Relaxed structures from a DFT study of an ordered monolayer of the aminosilane C15H35NOSi (O-H* + R-SiMe2(NMe2) → O-SiMe2R* + HNMe2, R = 11-hydroxyundecyl) on α-cristobalite SiO2(101) with 4.9 single silanols per nm²; 2.45 molecules per nm², 2 per cell

They can include metastable forms, forms that only their symmetry keeps from distorting, and reference structures, such as a clean host or a free molecule. Many lattices were held, and may come from another functional. Learned potentials proposed many of the starting structures, and made any amorphous part.

A free molecule (15 C, 35 H, 1 N, 1 O and 1 Si atoms), relaxed in rev-vdW-DF2:
53
pbc="F F F"
C 1.72 0.871 -6.599
N 1.095 0.063 -5.565
C 1.864 -1.135 -5.273
Si -0.64 0.058 -5.363
C -1.522 -0.967 -6.68
C -1.253 1.834 -5.463
C -1.034 -0.672 -3.67
C -0.386 0.052 -2.481
C -0.724 -0.576 -1.127
C -0.111 0.164 0.061
C -0.459 -0.461 1.412
C 0.136 0.287 2.605
C -0.221 -0.336 3.954
C 0.371 0.414 5.147
C 0.016 -0.211 6.496
C 0.611 0.547 7.683
C 0.258 -0.086 9.016
O 0.869 0.694 10.058
H 2.745 1.16 -6.296
H 1.806 0.335 -7.57
H 1.151 1.796 -6.77
H 1.401 -1.707 -4.455
H 2.889 -0.866 -4.955
H 1.959 -1.811 -6.151
H -1.317 -0.578 -7.691
H -1.193 -2.019 -6.654
H -2.615 -0.958 -6.535
H -2.311 1.878 -5.159
H -1.192 2.243 -6.483
H -0.682 2.497 -4.794
H -2.136 -0.657 -3.559
H -0.759 -1.743 -3.654
H -0.706 1.111 -2.474
H 0.712 0.073 -2.612
H -0.382 -1.629 -1.121
H -1.823 -0.613 -1.008
H 0.989 0.199 -0.054
H -0.452 1.217 0.049
H -0.111 -1.511 1.429
H -1.56 -0.503 1.521
H -0.21 1.338 2.585
H 1.237 0.327 2.5
H 0.127 -1.387 3.974
H -1.322 -0.376 4.057
H 0.022 1.464 5.128
H 1.471 0.458 5.043
H -1.085 -0.252 6.598
H 0.365 -1.26 6.514
H 1.711 0.587 7.593
H 0.255 1.592 7.683
H 0.625 -1.131 9.048
H -0.843 -0.111 9.144
H 0.643 0.299 10.918

A free molecule (15 C, 35 H, 1 N, 1 O and 1 Si atoms), relaxed in rev-vdW-DF2:
53
pbc="F F F"
C -1.782 -0.861 -6.563
N -1.124 -0.048 -5.553
C -1.876 1.158 -5.251
Si 0.61 -0.082 -5.356
C 1.18 -1.872 -5.443
C 1.517 0.911 -6.679
C 1.025 0.648 -3.667
C 0.348 -0.044 -2.476
C 0.711 0.575 -1.125
C 0.073 -0.138 0.067
C 0.447 0.479 1.415
C -0.162 -0.247 2.614
C 0.229 0.37 3.956
C -0.365 -0.357 5.162
C 0.036 0.264 6.5
C -0.556 -0.461 7.709
C -0.137 0.169 9.031
O -0.728 -0.463 10.175
H -1.902 -0.326 -7.531
H -2.794 -1.154 -6.225
H -1.214 -1.782 -6.753
H -2.004 1.817 -6.137
H -2.889 0.902 -4.886
H -1.378 1.744 -4.465
H 0.589 -2.517 -4.775
H 2.235 -1.939 -5.132
H 1.116 -2.286 -6.461
H 2.61 0.875 -6.534
H 1.216 1.972 -6.662
H 1.304 0.52 -7.687
H 2.125 0.594 -3.554
H 0.789 1.729 -3.659
H 0.623 -1.115 -2.465
H -0.749 -0.02 -2.606
H 0.41 1.64 -1.122
H 1.812 0.57 -1.007
H -1.028 -0.13 -0.047
H 0.373 -1.203 0.057
H 0.133 1.54 1.431
H 1.549 0.487 1.516
H -1.264 -0.251 2.519
H 0.151 -1.308 2.594
H 1.332 0.38 4.044
H -0.088 1.43 3.977
H -1.468 -0.365 5.079
H -0.05 -1.417 5.142
H -0.282 1.324 6.518
H 1.139 0.275 6.579
H -1.659 -0.462 7.65
H -0.237 -1.521 7.695
H -0.474 1.217 9.078
H 0.968 0.175 9.117
H -0.442 -1.395 10.192

A free molecule (15 C, 35 H, 1 N, 1 O and 1 Si atoms), relaxed in rev-vdW-DF2:
53
pbc="F F F"
C 0.072 -0.601 -7.862
N 0.627 -0.385 -6.535
C 1.976 0.155 -6.601
Si -0.422 0.049 -5.206
C -1.932 -1.069 -5.249
C -0.993 1.846 -5.312
C 0.531 -0.205 -3.596
C -0.305 -0.005 -2.322
C 0.496 -0.203 -1.033
C -0.327 0.009 0.237
C 0.474 -0.195 1.523
C -0.343 0.032 2.795
C 0.462 -0.168 4.078
C -0.351 0.069 5.351
C 0.457 -0.135 6.633
C -0.357 0.104 7.906
C 0.467 -0.091 9.172
O -0.295 0.079 10.377
H 0.71 -1.299 -8.436
H -0.001 0.337 -8.455
H -0.932 -1.043 -7.8
H 2.401 0.276 -5.595
H 2.02 1.143 -7.112
H 2.638 -0.53 -7.163
H -2.57 -0.881 -6.127
H -2.554 -0.894 -4.357
H -1.643 -2.132 -5.258
H -1.696 2.107 -4.505
H -0.139 2.54 -5.248
H -1.506 2.038 -6.269
H 1.393 0.487 -3.568
H 0.96 -1.225 -3.605
H -0.745 1.011 -2.316
H -1.161 -0.706 -2.319
H 1.358 0.492 -1.033
H 0.926 -1.222 -1.028
H -0.752 1.031 0.232
H -1.192 -0.681 0.232
H 0.891 -1.22 1.535
H 1.345 0.488 1.522
H -1.213 -0.651 2.798
H -0.76 1.057 2.781
H 0.875 -1.195 4.094
H 1.335 0.511 4.071
H -0.76 1.097 5.337
H -1.225 -0.608 5.359
H 1.333 0.54 6.622
H 0.864 -1.164 6.647
H -0.764 1.134 7.893
H -1.224 -0.578 7.937
H 1.342 0.588 9.166
H 0.852 -1.122 9.222
H -0.646 0.988 10.391

A free molecule (15 C, 35 H, 1 N, 1 O and 1 Si atoms), relaxed in rev-vdW-DF2:
53
pbc="F F F"
C 1.686 -1.595 -5.481
N 1.254 -0.211 -5.565
C 2.314 0.716 -5.214
Si -0.446 0.166 -5.454
C -0.662 2.023 -5.637
C -1.367 -0.717 -6.835
C -1.162 -0.404 -3.797
C -0.421 0.16 -2.577
C -0.944 -0.362 -1.237
C -0.196 0.203 -0.03
C -0.708 -0.326 1.309
C 0.038 0.245 2.515
C -0.478 -0.281 3.855
C 0.264 0.293 5.062
C -0.258 -0.231 6.4
C 0.482 0.348 7.607
C -0.048 -0.188 8.93
O 0.596 0.388 10.076
H 2.54 -1.783 -6.16
H 0.874 -2.279 -5.773
H 2.013 -1.876 -4.456
H 1.968 1.756 -5.287
H 2.695 0.555 -4.182
H 3.176 0.6 -5.899
H -0.215 2.39 -6.575
H -0.22 2.592 -4.804
H -1.737 2.263 -5.665
H -1.251 -1.811 -6.784
H -2.446 -0.501 -6.778
H -1.006 -0.387 -7.821
H -2.236 -0.139 -3.746
H -1.129 -1.511 -3.768
H 0.657 -0.079 -2.657
H -0.484 1.265 -2.578
H -0.874 -1.467 -1.229
H -2.021 -0.124 -1.149
H -0.271 1.308 -0.039
H 0.882 -0.029 -0.127
H -1.786 -0.096 1.405
H -0.629 -1.429 1.32
H -0.04 1.349 2.503
H 1.116 0.014 2.422
H -1.556 -0.051 3.946
H -0.399 -1.385 3.868
H 0.188 1.396 5.047
H 1.342 0.06 4.973
H -1.336 0.001 6.485
H -0.18 -1.335 6.413
H 0.398 1.449 7.611
H 1.56 0.112 7.525
H -1.114 0.066 9.045
H 0.032 -1.293 8.953
H 1.545 0.171 10.035

A slab (26 C, 64 H, 34 O and 18 Si atoms), relaxed in rev-vdW-DF2 with the first 20 atoms held:
142
Lattice="7.4545 -6.3459 0 5.4021 6.3459 0 0 0 48" pbc="T T F"
H 10.807 -0.359 1
H 7.08 2.814 1
H 5.457 -2.989 1.474
H 1.73 0.184 1.474
O 9.588 -2.071 2.332
O 5.86 1.102 2.332
Si 10.316 -0.631 2.355
Si 6.589 2.542 2.355
Si 5.981 -2.879 2.843
Si 2.254 0.294 2.843
O 9.267 0.518 2.774
O 5.539 3.691 2.774
O 7.454 -3.53 2.898
O 3.727 -0.357 2.898
Si 8.959 -3.156 3.345
O 6.11 -1.333 3.29
Si 5.232 0.017 3.345
O 2.383 1.84 3.29
O 11.533 -0.595 3.414
O 7.806 2.577 3.414
O 5.014 -3.669 3.895
O 1.285 -0.493 3.896
Si 9.107 1.713 3.869
Si 5.381 4.884 3.873
O 5.266 0.699 4.818
O 8.901 -2.513 4.852
O 8.935 1.083 5.357
O 5.221 4.252 5.366
O 4.069 -1.114 6.284
Si 4.723 0.378 6.312
Si 8.438 -2.788 6.391
O 7.774 -4.269 6.473
O 3.612 1.485 6.745
Si 9.586 1.225 6.848
O 7.349 -1.703 6.938
O 11.06 0.546 6.949
Si 5.868 4.378 6.862
O 7.363 3.747 6.96
O 4.376 -3.56 7.265
O 9.749 -2.664 7.348
O 0.602 -0.415 7.313
Si 3.489 -2.198 7.359
O 5.966 0.498 7.351
Si 7.161 -5.407 7.457
Si 3.509 2.709 7.826
Si 7.206 -0.401 7.916
O 8.59 0.459 7.876
O 4.905 3.547 7.884
O 3.546 -1.583 8.874
O 7.237 -4.917 9.012
H 4.423 -1.434 9.277
O 3.232 2.173 9.347
H 11.245 -1.338 9.44
O 6.843 -0.77 9.464
H 2.338 1.818 9.513
H 6.746 2.373 9.488
H 10.058 -0.112 9.93
H 8.428 1.959 9.91
H 1.422 -1.049 10.003
C 10.994 -0.61 10.223
C 7.395 1.966 10.283
Si 7.017 -5.774 10.46
H 4.315 0.515 10.681
C 1.102 -0.416 10.844
Si 6.798 0.271 10.812
H 5.132 -3.245 11.09
H 10.816 -1.186 11.148
H 1.966 0.202 11.139
H 7.354 2.669 11.129
C 5.053 0.442 11.498
H 5.113 2.597 11.724
H 6.284 5.264 11.698
H 7.461 -3.756 11.821
H 9.935 1.593 11.779
C 6.695 -4.555 11.851
C 5.283 -3.956 11.926
H 8.92 -0.522 11.907
H 4.796 -0.452 12.097
C 7.851 -0.498 12.151
H 7.523 -1.532 12.343
C 4.958 1.713 12.37
H 2.802 1.851 12.38
H 3.328 -2.101 12.485
H 6.898 -5.123 12.784
H 7.727 0.069 13.09
H 5.781 1.732 13.116
C 3.633 1.893 13.11
H 3.731 4.05 13.156
C 4.986 -3.26 13.257
H 8.248 2.766 13.324
C 3.556 -2.73 13.368
H 5.698 -2.425 13.408
H 8.854 -3.055 13.838
H 1.827 -0.596 13.791
H 3.476 1.049 13.809
C 3.556 3.22 13.869
H 5.178 -3.973 14.082
H 9.764 -0.751 14.429
H 6.539 4.303 14.527
C 9.671 -2.903 14.571
C 3.301 -1.924 14.642
H 4.377 3.282 14.608
C 1.919 -1.271 14.664
H 4.073 -1.133 14.728
H 7.802 -5.362 14.996
H 7.376 -1.535 14.972
C 9.526 -1.514 15.196
H 8.158 0.868 15.303
H 9.526 -3.675 15.351
H 3.436 -2.565 15.533
C 8.121 -1.251 15.74
H 12.342 -0.416 15.657
H 5.759 0.18 15.728
C 1.627 -0.475 15.935
C 0.308 0.293 15.86
H 10.271 -1.395 16.003
H 6.392 2.582 16
H 6.291 -3.702 16.126
H 2.457 0.236 16.119
C 7.881 0.203 16.146
H 7.929 -1.912 16.606
C 6.434 0.485 16.551
H 4.041 1.916 16.58
H 10.717 1.287 16.716
H 1.617 -1.161 16.805
C 6.187 1.956 16.888
C 6.169 -4.407 16.968
H 8.557 0.48 16.978
C 7.437 -5.249 17.121
H 8.293 -4.59 17.368
H 6.161 -0.153 17.413
C 4.763 2.219 17.356
O 4.493 3.612 17.596
H 6.9 2.282 17.671
H 7.323 -5.943 17.977
O 4.629 -2.858 17.957
C 5.831 -3.612 18.215
H 5.198 3.959 18.175
H 4.541 1.62 18.263
H 6.667 -2.929 18.466
H 4.456 -2.276 18.718
H 5.68 -4.294 19.076

A slab (26 C, 64 H, 34 O and 18 Si atoms), relaxed in rev-vdW-DF2 with the first 20 atoms held:
142
Lattice="9.1294 3.173 0 1.6749 9.5189 0 0 0 48" pbc="T T F"
H 7.08 2.814 1
H 3.353 5.987 1
H 7.132 6.53 1.474
H 3.405 9.703 1.474
O 2.133 4.275 2.332
O 7.535 10.621 2.332
Si 6.589 2.542 2.355
Si 2.862 5.715 2.355
O 5.539 3.691 2.774
Si 7.656 6.64 2.843
O 1.812 6.864 2.774
Si 3.929 9.813 2.843
O 9.129 5.989 2.898
O 5.402 9.162 2.898
O 2.383 1.84 3.29
Si 1.505 3.19 3.345
O 7.785 8.186 3.29
Si 6.907 9.536 3.345
O 4.078 5.75 3.414
O 9.481 12.096 3.414
Si 5.38 4.887 3.883
O 6.689 5.85 3.895
Si 1.647 8.058 3.862
O 2.961 9.017 3.895
O 1.476 3.855 4.843
O 6.992 10.159 4.843
O 1.401 7.423 5.335
O 5.205 4.316 5.403
Si 0.852 3.612 6.328
O 9.173 5.368 6.294
O 5.561 8.444 6.258
Si 6.319 9.89 6.291
O 3.577 1.573 6.558
Si 1.975 7.664 6.838
O 8.984 7.977 6.805
Si 5.701 4.477 6.957
O 3.434 6.964 7
O 2.18 9.247 7.132
O 7.179 3.841 7.194
O 2.065 3.58 7.419
Si 8.742 4.239 7.395
O 5.809 6.042 7.404
Si 4.952 7.429 7.383
O 7.428 9.962 7.482
Si 3.365 2.664 7.751
O 4.653 3.652 7.903
Si 8.78 9.156 7.928
O 10.065 10.166 7.891
O 5.016 8.216 8.81
O 9.027 4.773 8.918
H 0.847 1.719 9.145
O 3.008 1.84 9.138
H 5 10.43 9.151
O 8.588 8.624 9.439
H 2.391 5.11 9.655
H 2.234 7.284 9.946
H 4.6 5.316 10.025
H 6.255 5.881 10.315
Si 4.641 7.773 10.404
H 2.467 8.988 10.378
H 2.16 3.572 10.513
C 2.011 4.661 10.584
C 5.208 6.007 10.627
C 2.796 7.961 10.604
H 8.619 5.835 10.901
Si 9.333 8.23 10.892
H 6.158 9.66 10.897
H 9.393 11.466 11.169
H 2.634 5.023 11.417
C 5.494 9.035 11.524
C 8.52 6.7 11.573
H 2.506 7.743 11.646
H 7.727 11.092 11.603
H 2.049 0.793 11.665
H 5.124 5.692 11.68
H 7.453 6.868 11.758
C 8.767 11.028 11.966
H 3.931 2.262 12.217
H 6.169 8.518 12.229
C 9.137 9.561 12.23
C 4.523 9.924 12.322
H 7.269 4.304 12.358
H 8.983 6.448 12.542
H 10.102 9.534 12.779
H 5.67 3.764 12.886
C 3.509 1.603 13
H 8.401 9.153 12.951
H 4.007 9.31 13.087
H 1.623 2.61 13.239
C 6.738 3.773 13.169
C 8.916 11.853 13.252
H 3.396 4.341 13.513
H 6.803 6.522 13.647
H 6.037 10.79 13.622
H 9.986 11.854 13.55
C 2.522 2.401 13.849
H 8.379 11.331 14.07
H 5.257 5.919 14.256
C 3.081 3.72 14.376
C 6.91 4.536 14.488
C 6.341 5.957 14.474
H 2.17 1.778 14.695
H 1.119 4.592 14.659
H 7.991 4.584 14.73
H 2.813 6.466 14.676
H 6.85 8.662 14.849
H 3.989 3.537 14.98
C 2.075 4.503 15.215
H 6.431 3.964 15.307
H 5.171 8.327 15.295
C 2.558 5.902 15.597
C 6.217 8.22 15.644
C 6.566 6.736 15.773
H 2.145 8.672 15.817
H 9.699 9.88 15.805
H 7.052 10.868 15.996
H 1.847 3.933 16.137
H 7.632 6.649 16.067
H 3.492 5.818 16.185
H 5.301 10.756 16.22
C 1.511 6.679 16.388
H 5.974 6.276 16.588
C 1.906 8.114 16.744
C 6.27 10.535 16.704
H 8.687 4.504 16.929
C 6.407 9.028 16.932
H 8.989 11.938 16.86
H 1.278 6.128 17.32
H 2.827 8.112 17.357
H 7.41 8.814 17.35
C 9.896 11.982 17.487
O 4.714 3.256 17.661
H 5.675 8.69 17.691
C 8.471 3.915 17.839
C 4.708 1.855 17.973
H 5.563 3.65 17.966
H 9.67 11.429 18.417
H 0.198 0.844 18.532
O 7.265 4.406 18.475
H 7.305 5.378 18.532
H 7.298 11.097 18.529
H 3.849 1.644 18.639

A slab (26 C, 64 H, 34 O and 18 Si atoms), relaxed in rev-vdW-DF2 with the first 20 atoms held:
142
Lattice="7.4545 -6.3459 0 5.4021 6.3459 0 0 0 48" pbc="T T F"
H 10.807 -0.359 1
H 7.08 2.814 1
H 5.457 -2.989 1.474
H 1.73 0.184 1.474
O 9.588 -2.071 2.332
O 5.86 1.102 2.332
Si 10.316 -0.631 2.355
Si 6.589 2.542 2.355
Si 5.981 -2.879 2.843
Si 2.254 0.294 2.843
O 9.267 0.518 2.774
O 5.539 3.691 2.774
O 7.454 -3.53 2.898
O 3.727 -0.357 2.898
Si 8.959 -3.156 3.345
O 6.11 -1.333 3.29
Si 5.232 0.017 3.345
O 2.383 1.84 3.29
O 11.533 -0.595 3.414
O 7.806 2.577 3.414
O 5.015 -3.671 3.897
O 1.289 -0.503 3.896
Si 9.104 1.716 3.868
Si 5.376 4.886 3.871
O 5.314 0.642 4.835
O 8.946 -2.531 4.871
O 8.889 1.121 5.365
O 5.151 4.283 5.365
O 7.745 -4.36 6.311
O 4.008 -1.166 6.276
Si 4.729 0.297 6.303
Si 8.434 -2.886 6.385
O 3.63 1.437 6.661
O 11.002 0.554 6.91
Si 9.519 1.211 6.864
O 7.262 3.717 6.898
Si 5.775 4.38 6.868
O 7.338 -1.813 6.951
Si 3.369 -2.21 7.347
Si 7.108 -5.398 7.395
O 4.234 -3.589 7.389
O 0.528 -0.429 7.375
O 5.931 0.362 7.391
O 9.667 -2.854 7.455
Si 3.505 2.574 7.826
Si 7.197 -0.519 7.934
O 8.562 0.37 7.865
O 4.807 3.553 7.881
O 3.414 -1.43 8.804
O 7.151 -4.732 8.858
H 3.253 0.853 9.22
O 3.388 1.821 9.274
H 6.291 2.128 9.284
O 6.927 -0.86 9.505
H 3.351 -1.986 9.603
H 8.04 2.129 9.632
C 7.044 1.975 10.072
H 5.4 -2.975 10.354
Si 6.998 -4.792 10.519
H 11.599 -0.817 10.542
H 9.959 1.819 10.501
H 8.497 -2.862 10.721
Si 6.887 0.243 10.789
H 6.872 2.745 10.838
H 5.904 5.614 10.797
C 5.382 -3.926 10.925
C 12.398 -0.247 11.049
H 4.418 -0.001 11.102
H 1.925 2.007 11.148
C 8.414 -3.826 11.248
H 9.269 -0.218 11.455
C 5.281 0.155 11.773
H 3.631 -2.138 11.894
H 4.965 2.293 11.871
C 8.286 -0.213 11.953
H 12.249 -0.348 12.138
H 8.232 -3.621 12.315
H 8.356 2.632 12.297
C 5.101 -3.628 12.408
H 8.116 -1.219 12.368
H 5.321 -0.714 12.455
C 3.724 -2.988 12.6
C 5.079 1.452 12.579
H 5.882 -2.953 12.81
H 8.337 0.489 12.803
H 2.973 1.148 12.947
H 10.566 1.792 13.014
H 5.988 1.675 13.176
H 2.084 -0.944 13.256
H 3.624 3.589 13.26
C 3.867 1.467 13.514
H 6.653 3.91 13.687
C 3.392 -2.483 14.001
C 2.051 -1.746 14.018
C 3.623 2.861 14.096
H 8.931 -3.662 14.226
H 4.001 0.724 14.324
H 4.193 -1.803 14.356
H 9.708 -1.207 14.446
H 0.605 0.545 14.493
H 8.774 3.013 14.709
H 4.468 3.148 14.751
H 4.98 5.488 14.816
C 9.767 -3.324 14.866
H 7.371 -1.936 15.017
C 0.404 -0.253 15.234
C 9.514 -1.881 15.304
H 8.055 0.47 15.344
C 1.654 -1.126 15.359
H 6.532 -4.212 15.615
H 2.492 -0.511 15.744
C 8.092 -1.641 15.808
H 2.3 2.363 15.754
H 5.693 -0.272 15.882
H 10.789 0.811 15.864
H 10.241 -1.612 16.092
H 6.272 2.147 16.08
H 6.881 4.423 16.108
C 7.829 -0.191 16.206
C 6.226 -4.993 16.337
C 7.395 -5.959 16.542
H 4.971 -2.574 16.632
H 7.888 -2.302 16.672
C 6.395 0.064 16.672
H 3.974 1.389 16.762
H 9.16 2.49 16.913
H 8.239 -5.415 17.01
H 8.531 0.101 17.01
C 6.12 1.534 16.989
H 12.501 -0.407 17.254
C 4.627 -3.334 17.36
C 4.704 1.762 17.5
C 5.744 -4.326 17.627
H 6.181 -0.558 17.562
H 6.846 1.895 17.745
O 4.377 3.152 17.676
H 6.58 -3.795 18.118
H 10.792 1.257 18.344
H 3.553 -2.051 18.411
H 4.54 1.2 18.441
H 4.937 3.51 18.39
O 4.25 -2.706 18.6
